Orthorhombic Mo4Au from first principles

This crystal was modelled from Ta4Au (Fmmm; itself a constructed crystal) by replacing Ta by Mo.

Method
We optimised the atoms and lattice with plane-wave r2SCAN in VASP, keeping the symmetry. For comparison we relaxed it with PBEsol (VASP) and the machine-learned potential PET-OMat-S.

Computing times, on virtual CPUs of a shared Intel Xeon server
Method | k-points | One run
r2SCAN (VASP) | 14×14×14 | 3.1 min on 8 CPUs
PBEsol (VASP) | 14×14×14 | 3.4 min on 6 CPUs
OFR2 (VASP) | 14×14×14 | 1.9 min on 6 CPUs
PET-OMat-S | n/a | under 1 s on 1 CPU
One run is the wall time to compute the 5-atom cell from scratch, at fixed geometry with those k-points, plus any analysis of its bands, orbitals and charges, which differs between methods.

A machine-learned potential finds that this structure, once disturbed, distorts and gains at least 12 meV per atom. The density of states is a broadened average over interpolated bands, and can be 20% or more from the value at the Fermi level itself.

Structure
The crystal is orthorhombic (Fmmm). Its primitive cell in JSON:
{"lattice_angstrom": [[0.7874, -2.607, 0.0], [2.7226, -0.0618, 0.0], [-0.9676, -1.2726, 11.3543]], "species": ["Mo", "Mo", "Mo", "Mo", "Au"], "fractional": [[0.7992, 0.2008, 0.4016], [0.2008, 0.7992, 0.5984], [0.6041, 0.3959, 0.7917], [0.3959, 0.6041, 0.2083], [0.0, 0.0, 0.0]]}

Properties
Method | Formation energy (eV/atom) | Volume per atom (Å³) | Density of states at E_F (states/eV per atom)
r2SCAN | 0.128 | 16.01 | 0.59
PBEsol | 0.110 | 15.65 | 0.63
PET-OMat-S | 0.116 | 16.15 | n/a

It has no band gap in r2SCAN, and the states at the Fermi level are mainly Mo d.

Stability
At 0 K, PET-OMat-S finds it unstable against strain. In r2SCAN it is unstable against its elements.